Relaxed point defects in SrBi2O6 (P-31m)

Each is one defect in a periodic cell, named by the atoms that it adds and removes. Nearby atoms may have rearranged, and its site needn't be the most stable one. Unless it was free, the lattice is the bulk crystal's, which may come from another functional.

One O vacancy (Bi12O35Sr6, charge +2), loosely relaxed in r2SCAN:
53
Lattice="8.3569 4.8249 0 0 9.6497 0 0 0 10.7337" pbc="T T T"
O 1.793 2.943 1.444
O 7.685 9.653 1.401
O 7.338 6.615 1.454
O 1.791 6.717 1.458
O 7.356 12.706 1.465
O 4.859 4.823 1.56
O 4.523 7.867 1.601
O 4.522 11.433 1.597
Bi 0.015 3.232 2.593
Bi 0.007 6.422 2.6
Bi 5.657 6.409 2.711
Bi 5.664 12.891 2.709
Bi 2.855 1.824 2.851
Bi 2.867 7.824 2.865
O 0.836 4.826 3.722
O 3.399 9.654 3.705
O 1.018 1.753 3.797
O 1.029 7.882 3.82
O 6.657 7.897 3.818
O 6.648 11.399 3.818
O 6.426 4.826 3.851
O 3.933 3.121 3.988
O 3.938 6.523 4
Sr 5.604 9.649 5.422
Sr 2.714 4.824 5.504
Sr 0.016 9.648 5.459
O 4.819 4.823 6.843
O 7.644 9.648 6.849
O 1.719 2.996 6.868
O 7.289 6.624 6.856
O 1.714 6.656 6.876
O 4.502 7.907 6.882
O 2.074 9.648 6.882
O 4.497 11.401 6.883
O 7.295 12.681 6.858
Bi 5.533 3.205 8.011
Bi 5.523 6.446 8.009
Bi 2.749 1.6 8.083
Bi 8.333 8.039 8.052
Bi 2.757 8.051 8.085
Bi 8.322 11.26 8.056
O 0.984 1.775 9.237
O 3.8 3.029 9.229
O 0.711 4.826 9.219
O 6.181 4.828 9.209
O 3.798 6.621 9.234
O 6.577 7.843 9.221
O 0.987 7.872 9.238
O 6.567 11.448 9.224
O 3.422 9.653 9.316
Sr 8.16 4.832 10.554
Sr 2.816 4.83 10.661
Sr 5.572 9.645 10.673

One O vacancy (Bi12O35Sr6, charge +1, atomic moments summing to 0.8 μB), loosely relaxed in r2SCAN:
53
Lattice="8.3569 4.8249 0 0 9.6497 0 0 0 10.7337" pbc="T T T"
O 7.681 9.653 1.448
O 1.777 2.975 1.466
O 4.883 4.825 1.492
O 7.351 6.609 1.468
O 1.778 6.69 1.484
O 4.558 7.879 1.545
O 4.563 11.425 1.533
O 7.37 12.712 1.479
Bi 0.022 3.221 2.636
Bi 0.012 6.433 2.643
Bi 5.627 6.42 2.675
Bi 5.632 12.88 2.67
Bi 2.841 1.693 2.794
Bi 2.855 7.946 2.822
O 0.786 4.827 3.787
O 6.371 4.825 3.831
O 6.629 7.885 3.82
O 6.623 11.416 3.823
O 1.002 1.773 3.85
O 3.874 3.099 3.888
O 3.882 6.538 3.908
O 1.015 7.861 3.869
O 3.493 9.65 3.917
Sr 2.738 4.819 5.426
Sr 8.355 4.825 5.406
Sr 5.631 9.651 5.399
O 4.827 4.823 6.83
O 1.734 3.018 6.882
O 1.731 6.634 6.89
O 7.298 6.624 6.858
O 4.508 7.909 6.881
O 2.042 9.648 6.902
O 7.647 9.649 6.867
O 4.502 11.401 6.879
O 7.303 12.681 6.859
Bi 5.537 3.207 8.006
Bi 5.527 6.444 8.004
Bi 2.754 1.601 8.081
Bi 8.342 8.037 8.056
Bi 2.762 8.052 8.084
Bi 8.331 11.263 8.06
O 0.99 1.771 9.242
O 3.8 3.044 9.217
O 0.702 4.827 9.231
O 6.211 4.828 9.192
O 3.798 6.607 9.222
O 6.581 7.838 9.218
O 0.993 7.876 9.244
O 6.571 11.453 9.221
O 3.442 9.654 9.311
Sr 8.164 4.834 10.596
Sr 2.799 4.83 10.706
Sr 5.605 9.644 10.706

One Sr vacancy (Bi12O36Sr5, charge -2), loosely relaxed in r2SCAN:
53
Lattice="8.3569 4.8249 0 0 9.6497 0 0 0 10.7337" pbc="T T T"
Sr 5.573 9.649 0.001
O 7.283 6.683 1.486
O 4.547 7.871 1.5
O 2.148 9.644 1.486
O 7.635 9.646 1.497
O 4.541 11.433 1.499
O 7.291 12.619 1.485
O 1.794 3.099 1.557
O 4.777 4.822 1.561
O 1.794 6.545 1.563
Bi 5.581 6.439 2.671
Bi 8.353 8.03 2.67
Bi 2.791 8.052 2.672
Bi 2.782 11.241 2.67
Bi 8.346 11.264 2.67
Bi 5.591 12.859 2.669
O 1.027 1.774 3.859
O 3.833 3.015 3.859
O 0.7 4.825 3.862
O 6.305 4.826 3.857
O 3.828 6.625 3.864
O 1.032 7.868 3.859
O 6.603 7.87 3.886
O 3.52 9.65 3.889
O 6.597 11.422 3.886
Sr 2.787 4.822 5.344
Sr 0.002 9.648 5.362
Sr 5.575 9.649 5.38
O 1.766 3.05 6.841
O 4.841 4.82 6.837
O 1.759 6.601 6.841
O 7.33 6.603 6.865
O 4.534 7.845 6.86
O 2.058 9.646 6.864
O 7.662 9.645 6.864
O 4.527 11.455 6.864
O 7.333 12.696 6.865
Bi 2.772 1.61 8.057
Bi 0.015 3.204 8.056
Bi 5.579 3.227 8.055
Bi 0.007 6.442 8.056
Bi 5.572 6.42 8.052
Bi 2.782 8.036 8.053
O 1.07 1.849 9.238
O 3.819 3.039 9.226
O 0.727 4.825 9.226
O 6.212 4.826 9.238
O 3.814 6.6 9.222
O 1.078 7.79 9.236
O 6.567 7.927 9.161
O 3.586 9.649 9.165
O 6.567 11.372 9.167
Sr 2.788 4.823 10.726

One Sr vacancy (Bi12O36Sr5, charge -1, atomic moments summing to 0.8 μB), loosely relaxed in r2SCAN:
53
Lattice="8.3569 4.8249 0 0 9.6497 0 0 0 10.7337" pbc="T T T"
Sr 5.576 9.639 0.003
O 7.279 6.69 1.478
O 4.546 7.87 1.503
O 2.154 9.645 1.473
O 7.638 9.655 1.499
O 4.548 11.433 1.499
O 7.291 12.623 1.481
O 1.793 3.1 1.55
O 4.775 4.823 1.56
O 1.794 6.547 1.564
Bi 0.001 6.434 2.678
Bi 5.582 6.437 2.672
Bi 2.795 8.043 2.675
Bi 8.354 8.032 2.665
Bi 2.784 11.252 2.668
Bi 5.578 12.866 2.678
O 1.023 1.763 3.845
O 3.827 3.018 3.864
O 0.706 4.817 3.865
O 6.311 4.824 3.854
O 3.832 6.622 3.869
O 1.029 7.876 3.852
O 6.61 7.864 3.881
O 3.51 9.653 3.876
O 6.603 11.431 3.876
Sr 2.789 4.824 5.357
Sr 0.002 9.648 5.363
Sr 5.573 9.647 5.368
O 1.758 3.041 6.849
O 4.852 4.818 6.848
O 1.752 6.607 6.844
O 7.332 6.596 6.872
O 4.53 7.849 6.856
O 2.052 9.647 6.869
O 7.655 9.653 6.862
O 4.533 11.452 6.859
O 7.338 12.706 6.879
Bi 0.004 3.211 8.05
Bi 5.567 6.428 8.05
Bi 2.782 11.254 8.047
Bi 0.007 6.44 8.061
Bi 2.779 8.035 8.052
Bi 5.577 12.866 8.056
O 1.071 1.848 9.242
O 3.814 3.037 9.225
O 0.723 4.816 9.227
O 6.206 4.825 9.249
O 3.815 6.601 9.221
O 1.082 7.783 9.246
O 6.566 7.925 9.161
O 3.588 9.648 9.164
O 6.568 11.37 9.175
Sr 2.785 4.831 10.723

One Bi vacancy (Bi11O36Sr6, charge -5), loosely relaxed in r2SCAN:
53
Lattice="8.3569 4.8249 0 0 9.6497 0 0 0 10.7337" pbc="T T T"
Sr 0.004 0.02 0.182
Sr 2.762 4.823 0.179
Sr 5.589 9.627 0.186
O 1.959 2.982 1.298
O 7.157 6.474 1.283
O 7.606 9.87 1.26
O 1.756 6.659 1.442
O 4.508 7.842 1.447
O 2.093 9.642 1.457
O 4.775 4.816 1.594
O 4.577 11.375 1.593
O 7.359 12.753 1.587
Bi 2.628 1.704 2.692
Bi 0.004 6.25 2.671
Bi 5.72 6.516 2.679
Bi 2.789 8.046 2.663
Bi 5.577 12.86 2.7
O 3.777 6.552 3.772
O 1 7.924 3.767
O 3.581 9.647 3.775
O 3.858 3.014 3.92
O 6.263 4.804 3.911
O 6.613 11.464 3.908
O 1.2 1.651 4.096
O 0.78 5.024 4.053
O 6.395 7.783 4.082
Sr 2.774 4.81 5.181
Sr 8.35 4.85 5.179
Sr 5.596 9.644 5.18
O 1.79 3.09 6.912
O 4.824 4.825 6.889
O 1.759 6.606 6.873
O 7.352 6.566 6.908
O 4.546 7.873 6.869
O 2.057 9.643 6.871
O 7.592 9.649 6.905
O 4.555 11.408 6.893
O 7.345 12.718 6.891
Bi 2.782 1.607 8.048
Bi 0.007 3.215 8.048
Bi 5.574 6.436 8.047
Bi 2.792 8.041 8.045
Bi 8.353 11.259 8.05
Bi 5.577 12.866 8.052
O 1.007 1.738 9.189
O 3.819 3.042 9.227
O 0.775 4.829 9.189
O 6.302 4.827 9.225
O 3.805 6.581 9.206
O 1.022 7.888 9.207
O 6.579 7.912 9.184
O 3.539 9.651 9.209
O 6.594 11.426 9.225

One Bi vacancy (Bi11O36Sr6, charge -4, atomic moments summing to 0.8 μB), loosely relaxed in r2SCAN:
53
Lattice="8.3569 4.8249 0 0 9.6497 0 0 0 10.7337" pbc="T T T"
Sr 0.023 0.017 0.146
Sr 2.759 4.829 0.152
Sr 5.58 9.627 0.159
O 1.945 2.98 1.302
O 7.184 6.491 1.319
O 7.616 9.841 1.275
O 1.759 6.65 1.46
O 4.519 7.849 1.466
O 2.087 9.634 1.467
O 4.806 4.836 1.572
O 4.567 11.387 1.58
O 7.356 12.74 1.561
Bi 2.64 1.693 2.685
Bi 5.695 6.514 2.698
Bi 2.791 8.045 2.672
Bi 8.351 11.101 2.659
Bi 5.579 12.863 2.691
O 3.783 6.558 3.796
O 0.998 7.893 3.786
O 3.562 9.652 3.79
O 3.854 3.024 3.898
O 6.271 4.806 3.899
O 6.609 11.458 3.892
O 0.764 5.001 4.036
O 1.186 1.664 4.076
O 6.422 7.793 4.072
Sr 2.782 4.793 5.216
Sr 8.346 4.85 5.208
Sr 5.592 9.657 5.205
O 1.782 3.082 6.907
O 4.833 4.823 6.887
O 1.759 6.604 6.87
O 7.347 6.575 6.906
O 4.547 7.877 6.868
O 2.057 9.645 6.876
O 7.594 9.648 6.897
O 4.549 11.418 6.887
O 7.339 12.709 6.891
Bi 0.007 3.221 8.049
Bi 5.567 6.439 8.047
Bi 2.794 8.037 8.042
Bi 8.356 11.252 8.048
Bi 2.783 1.613 8.05
Bi 5.571 12.865 8.055
O 1.008 1.746 9.193
O 3.818 3.046 9.229
O 0.77 4.829 9.195
O 6.304 4.828 9.223
O 3.806 6.589 9.21
O 1.026 7.88 9.206
O 6.583 7.902 9.191
O 3.528 9.652 9.209
O 6.595 11.425 9.221

One interstitial O atom (Bi12O37Sr6, charge -2), loosely relaxed in r2SCAN:
55
Lattice="8.3569 4.8249 0 0 9.6497 0 0 0 10.7337" pbc="T T T"
Sr 8.347 4.824 0.006
Sr 2.861 4.814 0.097
Sr 5.423 9.653 0.255
O 4.406 7.497 1.273
O 4.389 11.826 1.263
O 7.684 9.647 1.441
O 7.354 12.67 1.445
O 1.821 3.018 1.529
O 4.914 4.827 1.494
O 1.823 6.624 1.543
O 7.353 6.624 1.451
O 1.943 9.644 1.541
Bi 0.054 3.216 2.634
Bi 0.044 6.43 2.638
Bi 5.593 6.444 2.635
O 4.483 9.661 2.64
Bi 5.597 12.854 2.631
Bi 2.873 8.132 2.736
Bi 2.867 11.166 2.73
O 0.753 4.823 3.819
O 6.365 4.823 3.795
O 6.624 7.881 3.795
O 6.611 11.408 3.793
O 1.035 1.893 3.866
O 3.905 2.968 3.917
O 3.908 6.687 3.926
O 1.033 7.746 3.87
O 2.705 9.64 4.33
Sr 5.285 9.647 5.089
Sr 0.207 9.648 5.236
Sr 2.768 4.827 5.305
O 4.834 4.821 6.832
O 7.615 9.644 6.832
O 7.349 12.712 6.85
O 1.76 3.035 6.875
O 1.756 6.616 6.879
O 7.345 6.582 6.857
O 4.519 7.895 6.874
O 4.512 11.404 6.869
O 1.994 9.645 7.005
Bi 5.569 6.437 8.005
Bi 8.343 8.05 8.028
Bi 8.335 11.244 8.028
Bi 5.578 12.857 7.999
Bi 2.774 1.617 8.091
Bi 2.784 8.03 8.095
O 1.011 1.814 9.247
O 3.817 3.089 9.179
O 0.751 4.825 9.193
O 6.292 4.823 9.181
O 3.811 6.553 9.187
O 1.014 7.831 9.245
O 6.575 7.878 9.197
O 6.568 11.412 9.194
O 3.499 9.652 9.284

One interstitial O atom (Bi12O37Sr6, charge -1, atomic moments summing to 0.9 μB), loosely relaxed in r2SCAN:
55
Lattice="8.3569 4.8249 0 0 9.6497 0 0 0 10.7337" pbc="T T T"
Sr 2.831 4.82 0.045
Sr 5.476 9.648 0.121
O 4.438 7.594 1.308
O 4.43 11.721 1.297
O 7.356 12.683 1.449
O 1.801 3.026 1.504
O 4.88 4.825 1.491
O 1.799 6.618 1.514
O 7.351 6.617 1.45
O 7.642 9.648 1.465
O 2.021 9.644 1.55
Bi 0.041 3.213 2.634
Bi 0.032 6.434 2.638
Bi 5.595 6.437 2.63
Bi 5.601 12.859 2.626
Bi 2.853 8.078 2.716
Bi 2.849 11.217 2.71
O 4.448 9.669 2.888
O 1.041 1.838 3.842
O 0.751 4.823 3.814
O 6.335 4.824 3.802
O 1.039 7.801 3.847
O 6.64 7.847 3.815
O 6.631 11.442 3.813
O 3.886 2.991 3.885
O 3.887 6.658 3.893
O 2.881 9.632 4.327
Sr 5.458 9.648 5.225
Sr 2.777 4.825 5.323
Sr 0.076 9.648 5.283
O 4.838 4.821 6.843
O 7.604 9.646 6.839
O 1.746 3.039 6.857
O 1.741 6.61 6.861
O 7.324 6.594 6.857
O 4.523 7.883 6.863
O 1.989 9.645 6.944
O 4.516 11.417 6.862
O 7.327 12.703 6.853
Bi 5.558 6.434 8.022
Bi 8.341 8.047 8.027
Bi 8.332 11.25 8.028
Bi 5.565 12.86 8.019
Bi 2.765 1.614 8.055
Bi 2.774 8.033 8.057
O 1.01 1.803 9.226
O 3.801 3.07 9.183
O 0.734 4.826 9.192
O 6.29 4.824 9.198
O 3.798 6.575 9.189
O 1.015 7.841 9.225
O 6.574 7.883 9.2
O 3.485 9.651 9.248
O 6.566 11.407 9.199
Sr 0.013 9.649 10.727

One interstitial Sr atom (Bi12O36Sr7, charge +2), loosely relaxed in r2SCAN:
55
Lattice="8.3569 4.8249 0 0 9.6497 0 0 0 10.7337" pbc="T T T"
Sr 2.78 1.612 -0.001
Sr 8.062 4.656 0.002
Sr 5.866 9.478 -0.001
O 4.878 4.766 1.438
O 7.362 6.662 1.441
O 4.482 7.878 1.439
O 1.696 6.711 1.532
O 7.746 9.644 1.534
O 7.266 12.593 1.528
O 1.878 3.047 1.733
O 1.993 9.754 1.727
O 4.477 11.331 1.73
Bi 5.567 6.435 2.583
Bi 0.018 3.21 2.738
Bi 2.787 8.059 2.731
Bi 5.561 12.856 2.735
Bi 8.351 11.26 2.77
Bi 2.781 1.609 3.125
O 6.295 4.862 3.787
O 3.84 6.587 3.783
O 6.572 7.847 3.789
O 0.674 4.817 3.948
O 1.067 7.831 3.941
O 6.612 11.48 3.948
O 0.941 1.796 4.045
O 3.873 3.106 4.045
O 3.546 9.57 4.04
Sr 8.206 4.739 5.365
Sr 2.786 5.002 5.363
Sr 5.723 9.564 5.366
O 1.705 3.113 6.686
O 2.035 9.568 6.683
O 4.631 11.446 6.693
O 4.895 4.811 6.788
O 7.31 6.66 6.784
O 4.51 7.835 6.783
O 1.725 6.594 6.946
O 7.635 9.686 6.943
O 7.362 12.683 6.949
Bi 2.784 1.61 7.606
Bi 0.018 3.206 7.993
Bi 5.561 3.211 8
Bi 5.567 6.436 7.96
Bi 2.794 8.06 7.995
Bi 8.354 11.261 8.148
O 1.087 1.674 8.998
O 3.694 3.046 9.003
O 3.571 9.759 9.002
O 6.18 4.827 9.202
O 3.871 6.712 9.203
O 6.666 7.769 9.196
O 0.702 4.77 9.29
O 1.099 7.869 9.292
O 6.563 11.481 9.292
Sr 2.786 5.167 10.73

One interstitial Bi atom (Bi13O36Sr6, charge +5), loosely relaxed in r2SCAN:
55
Lattice="8.3569 4.8249 0 0 9.6497 0 0 0 10.7337" pbc="T T T"
Bi 2.782 1.61 0.005
Sr 8.066 4.659 0.001
Sr 5.866 9.479 0.002
O 1.673 6.791 1.409
O 7.832 9.629 1.405
O 7.216 12.532 1.402
O 1.93 2.948 1.463
O 4.862 4.795 1.474
O 7.343 6.634 1.472
O 4.517 7.875 1.476
O 2.051 9.848 1.462
O 4.37 11.333 1.462
Bi 5.605 3.238 2.664
Bi 5.569 6.434 2.664
Bi 2.799 8.007 2.666
Bi 8.322 8.051 2.667
Bi 8.351 11.26 2.653
Bi 2.781 1.608 3.065
O 0.792 4.813 3.777
O 6.305 4.828 3.817
O 3.812 6.595 3.817
O 1.01 7.934 3.773
O 6.597 7.865 3.824
O 6.548 11.37 3.773
O 0.959 1.845 3.941
O 3.906 3.067 3.938
O 3.493 9.562 3.941
Sr 8.247 4.763 5.363
Sr 2.784 4.953 5.365
Sr 5.681 9.586 5.365
O 1.669 3.073 6.787
O 2.081 9.56 6.789
O 4.61 11.497 6.792
O 1.755 6.604 6.916
O 7.631 9.656 6.904
O 7.339 12.705 6.916
O 4.77 4.809 6.963
O 7.371 6.56 6.952
O 4.571 7.944 6.958
Bi 2.783 1.61 7.661
Bi 5.568 6.438 8.078
Bi 2.786 8.009 8.064
Bi 8.333 8.069 8.061
Bi 8.35 11.261 8.068
Bi 5.612 12.877 8.068
O 1.202 1.684 9.271
O 3.638 2.948 9.272
O 0.714 4.801 9.257
O 6.1 4.81 9.325
O 3.898 6.792 9.328
O 6.722 7.706 9.323
O 1.066 7.867 9.256
O 3.512 9.858 9.272
O 6.578 11.451 9.258
Sr 2.785 5.165 10.731

One interstitial Bi atom (Bi13O36Sr6, charge +3), loosely relaxed in r2SCAN:
55
Lattice="8.3569 4.8249 0 0 9.6497 0 0 0 10.7337" pbc="T T T"
Bi 2.782 1.61 0.002
Sr 8.061 4.657 0.002
Sr 5.871 9.477 0
O 4.87 4.777 1.449
O 1.69 6.737 1.497
O 7.359 6.651 1.454
O 4.496 7.881 1.453
O 7.772 9.64 1.499
O 7.252 12.576 1.492
O 2.042 9.792 1.645
O 4.423 11.353 1.647
O 1.891 2.987 1.65
Bi 5.567 6.436 2.606
Bi 0.008 3.214 2.715
Bi 5.572 3.217 2.71
Bi 2.792 8.045 2.71
Bi 8.352 11.261 2.737
Bi 2.783 1.61 3.138
O 6.294 4.852 3.795
O 3.833 6.594 3.793
O 6.584 7.85 3.798
O 0.718 4.816 3.894
O 1.047 7.867 3.889
O 6.589 11.443 3.892
O 0.942 1.806 4.021
O 3.883 3.103 4.02
O 3.539 9.565 4.017
Sr 8.209 4.74 5.364
Sr 2.787 4.997 5.363
Sr 5.72 9.566 5.366
O 1.695 3.109 6.712
O 2.039 9.563 6.708
O 4.629 11.455 6.717
O 4.85 4.81 6.843
O 7.334 6.62 6.841
O 4.528 7.868 6.833
O 1.732 6.601 6.935
O 7.635 9.674 6.934
O 7.35 12.685 6.939
Bi 2.782 1.609 7.594
Bi 0.007 3.216 8.018
Bi 5.567 6.436 7.994
Bi 2.788 8.047 8.016
Bi 5.572 12.863 8.023
Bi 8.354 11.261 8.125
O 1.144 1.698 9.086
O 3.683 2.986 9.087
O 3.524 9.797 9.081
O 6.154 4.82 9.236
O 3.878 6.739 9.238
O 6.679 7.751 9.231
O 0.708 4.78 9.278
O 1.085 7.871 9.278
O 6.566 11.469 9.279
Sr 2.786 5.169 10.729

One interstitial Bi atom (Bi13O36Sr6, charge +4, atomic moments summing to 0.9 μB), loosely relaxed in r2SCAN:
55
Lattice="8.3569 4.8249 0 0 9.6497 0 0 0 10.7337" pbc="T T T"
Bi 2.781 1.61 0
Sr 5.867 9.481 0.002
O 7.235 12.556 1.445
O 4.864 4.788 1.468
O 7.353 6.636 1.468
O 1.684 6.763 1.454
O 4.511 7.881 1.47
O 7.802 9.634 1.453
O 1.904 2.967 1.569
O 2.048 9.815 1.563
O 4.398 11.347 1.563
Bi 5.571 6.438 2.642
Bi 2.799 8.028 2.687
Bi 8.339 8.044 2.692
Bi 8.35 11.261 2.693
Bi 5.59 12.875 2.685
Bi 2.783 11.255 3.109
O 0.758 4.815 3.834
O 6.298 4.837 3.807
O 3.822 6.595 3.809
O 1.028 7.902 3.828
O 6.592 7.857 3.819
O 6.566 11.4 3.828
O 0.951 1.829 3.985
O 3.897 3.083 3.982
O 3.514 9.561 3.986
Sr 8.227 4.751 5.362
Sr 2.786 4.975 5.367
Sr 5.701 9.577 5.366
O 1.678 3.088 6.747
O 2.062 9.56 6.744
O 4.62 11.479 6.749
O 4.807 4.811 6.909
O 1.743 6.606 6.924
O 7.351 6.588 6.896
O 4.553 7.911 6.898
O 7.633 9.665 6.912
O 7.343 12.697 6.924
Bi 2.786 1.608 7.621
Bi 5.566 6.441 8.038
Bi 2.789 8.03 8.042
Bi 8.344 8.06 8.039
Bi 5.593 12.866 8.047
Bi 8.347 11.26 8.09
O 1.167 1.697 9.163
O 3.665 2.969 9.168
O 3.517 9.821 9.167
O 0.716 4.793 9.263
O 6.126 4.816 9.279
O 3.886 6.764 9.285
O 6.699 7.731 9.278
O 1.073 7.87 9.26
O 6.571 11.455 9.266
Sr 8.066 4.659 10.732
Sr 2.786 5.162 10.731

O in place of one Sr atom (Bi12O37Sr5, charge +2), loosely relaxed in r2SCAN:
54
Lattice="8.3569 4.8249 0 0 9.6497 0 0 0 10.7337" pbc="T T T"
Sr 5.581 9.661 0.022
O 7.774 6.443 0.697
O 1.775 3 1.445
O 4.536 11.427 1.435
O 7.301 12.582 1.407
O 4.824 4.819 1.472
O 2.162 9.641 1.471
O 7.692 9.586 1.503
O 1.812 6.511 1.619
O 4.567 7.829 1.572
Bi 5.605 12.819 2.589
Bi 0.161 3.315 2.733
Bi 2.734 8.06 2.71
Bi 2.838 11.221 2.651
Bi 8.341 11.301 2.675
Bi 5.373 6.339 2.774
O 6.689 7.711 3.641
O 1.043 1.782 3.82
O 3.817 3.076 3.764
O 6.347 4.806 3.775
O 6.57 11.395 3.834
O 0.703 4.881 3.935
O 0.979 7.914 3.86
O 3.496 9.646 3.904
O 3.75 6.643 3.983
Sr 5.582 9.617 5.327
Sr 2.756 4.774 5.432
Sr 8.349 4.839 5.379
O 4.84 4.822 6.831
O 7.639 9.7 6.813
O 4.565 11.468 6.767
O 1.772 6.573 6.894
O 7.297 6.627 6.911
O 7.349 12.724 6.863
O 4.545 7.902 6.967
O 2.004 9.624 6.958
O 1.66 2.899 7.075
Bi 5.6 3.235 8.027
Bi 8.204 8.137 8.023
Bi 2.935 11.165 7.987
Bi 5.512 6.39 8.09
Bi 0 6.482 8.059
Bi 2.757 7.987 8.136
O 6.53 11.341 9.118
O 3.772 3.003 9.173
O 0.65 4.784 9.239
O 6.226 4.809 9.25
O 3.816 6.597 9.306
O 1.056 7.763 9.317
O 6.588 7.805 9.307
O 3.523 9.637 9.262
O 0.849 1.7 9.79
O 0.155 0.959 10.628
Sr 2.753 4.843 10.697

O in place of one Sr atom (Bi12O37Sr5, charge -2), loosely relaxed in r2SCAN:
54
Lattice="8.3569 4.8249 0 0 9.6497 0 0 0 10.7337" pbc="T T T"
Sr 5.57 9.632 0.009
O 7.279 6.688 1.474
O 4.539 7.858 1.501
O 2.144 9.639 1.495
O 7.636 9.648 1.49
O 4.547 11.422 1.504
O 7.29 12.616 1.499
O 1.794 3.092 1.559
O 4.773 4.818 1.564
O 1.799 6.537 1.578
Bi 5.585 6.431 2.671
Bi 2.787 8.047 2.682
Bi 8.345 8.029 2.662
Bi 2.786 11.238 2.671
Bi 8.348 11.258 2.673
Bi 5.582 12.855 2.675
O 1.026 1.774 3.854
O 3.828 3.015 3.866
O 0.693 4.815 3.862
O 6.305 4.82 3.859
O 3.834 6.619 3.866
O 1.036 7.852 3.876
O 6.599 7.862 3.885
O 3.517 9.646 3.894
O 6.597 11.425 3.892
Sr 2.76 4.821 5.337
Sr 0.014 9.639 5.348
Sr 5.587 9.646 5.36
O 1.776 3.042 6.846
O 4.824 4.814 6.843
O 1.764 6.602 6.848
O 4.497 7.891 6.835
O 7.375 6.593 6.857
O 2.017 9.641 6.901
O 7.683 9.653 6.852
O 4.499 11.394 6.857
O 7.376 12.717 6.904
Bi 5.551 6.484 7.978
Bi 5.539 12.803 8.011
Bi 2.75 1.598 8.08
Bi 0.028 3.215 8.053
Bi 0.028 6.426 8.075
Bi 2.758 8.033 8.072
O 6.574 7.971 9.129
O 3.79 3.026 9.239
O 0.755 4.811 9.228
O 3.812 6.603 9.217
O 3.572 9.638 9.183
O 6.581 11.327 9.163
O 1.059 1.86 9.256
O 1.104 7.731 9.291
O 6.073 4.83 9.494
O 7.285 4.808 10.038
Sr 2.779 4.834 10.73

O in place of one Sr atom (Bi12O37Sr5, charge -4), loosely relaxed in r2SCAN:
54
Lattice="8.3569 4.8249 0 0 9.6497 0 0 0 10.7337" pbc="T T T"
Sr 2.803 4.795 0.003
Sr 5.583 9.608 0.017
O 7.852 5.926 0.448
O 7.26 6.876 1.166
O 4.496 7.87 1.447
O 1.78 6.561 1.482
O 2.126 9.655 1.464
O 7.646 9.691 1.461
O 4.582 11.333 1.543
O 7.271 12.652 1.485
O 1.898 3.101 1.586
O 4.697 4.694 1.594
Bi 2.78 8.047 2.618
Bi 8.351 11.288 2.62
Bi 0.053 3.267 2.733
Bi 5.538 6.392 2.725
Bi 2.802 11.204 2.679
Bi 5.576 12.805 2.701
O 1.015 7.897 3.804
O 1.056 1.702 3.872
O 3.839 2.928 3.924
O 6.298 4.694 3.942
O 0.787 4.901 3.852
O 3.742 6.617 3.86
O 6.639 7.894 3.926
O 3.535 9.603 3.877
O 6.619 11.358 3.873
Sr 2.825 4.796 5.329
Sr 0.013 9.604 5.346
Sr 5.566 9.636 5.358
O 1.783 3.044 6.833
O 1.773 6.567 6.81
O 4.557 7.806 6.834
O 2.075 9.615 6.844
O 7.663 9.614 6.84
O 4.839 4.79 6.85
O 7.358 6.546 6.869
O 4.561 11.424 6.873
O 7.347 12.67 6.867
Bi 0.028 3.179 8.04
Bi 0.03 6.398 8.042
Bi 5.588 6.387 8.046
Bi 2.795 7.998 8.032
Bi 2.794 11.234 8.052
Bi 5.59 12.848 8.073
O 6.557 7.934 9.122
O 3.615 9.602 9.15
O 1.078 1.807 9.226
O 0.759 4.784 9.219
O 6.238 4.799 9.247
O 3.822 6.552 9.207
O 1.09 7.76 9.218
O 6.59 11.331 9.172
O 3.837 3.007 9.252

O in place of one Sr atom (Bi12O37Sr5, charge +3, atomic moments summing to 0.8 μB), loosely relaxed in r2SCAN:
54
Lattice="8.3569 4.8249 0 0 9.6497 0 0 0 10.7337" pbc="T T T"
O 7.794 6.423 0.661
O 7.31 12.613 1.322
O 1.776 3.001 1.449
O 2.193 9.642 1.417
O 4.585 11.433 1.444
O 4.822 4.812 1.481
O 4.559 7.807 1.55
O 7.679 9.607 1.521
O 1.803 6.508 1.61
Bi 5.526 3.194 2.648
Bi 2.831 11.203 2.636
Bi 0.158 3.288 2.73
Bi 0.032 6.411 2.717
Bi 2.737 8.073 2.678
Bi 5.368 6.348 2.772
O 6.683 7.711 3.63
O 6.399 4.799 3.724
O 1.035 1.744 3.796
O 3.773 3.056 3.796
O 0.922 7.975 3.771
O 6.588 11.424 3.78
O 3.5 9.637 3.885
O 0.699 4.837 3.966
O 3.726 6.637 3.962
Sr 8.349 4.843 5.429
Sr 5.572 9.618 5.365
Sr 2.755 4.775 5.491
O 4.867 4.819 6.834
O 4.588 11.471 6.791
O 1.75 6.595 6.893
O 7.301 6.635 6.916
O 2.014 9.629 6.949
O 7.614 9.723 6.852
O 7.347 12.727 6.9
O 4.549 7.893 6.97
O 1.657 2.908 7.069
Bi 8.207 8.143 8.025
Bi 2.932 11.176 7.978
Bi 5.603 3.243 8.059
Bi 5.525 6.384 8.094
Bi 2.755 7.994 8.129
Bi 8.356 11.318 8.093
O 3.763 3.004 9.178
O 3.516 9.645 9.249
O 6.547 11.378 9.205
O 0.653 4.784 9.252
O 6.203 4.817 9.29
O 3.825 6.612 9.304
O 1.081 7.752 9.348
O 6.598 7.795 9.313
O 0.856 1.698 9.753
O 0.172 0.95 10.591
Sr 2.761 4.844 10.666
Sr 5.542 9.61 10.723
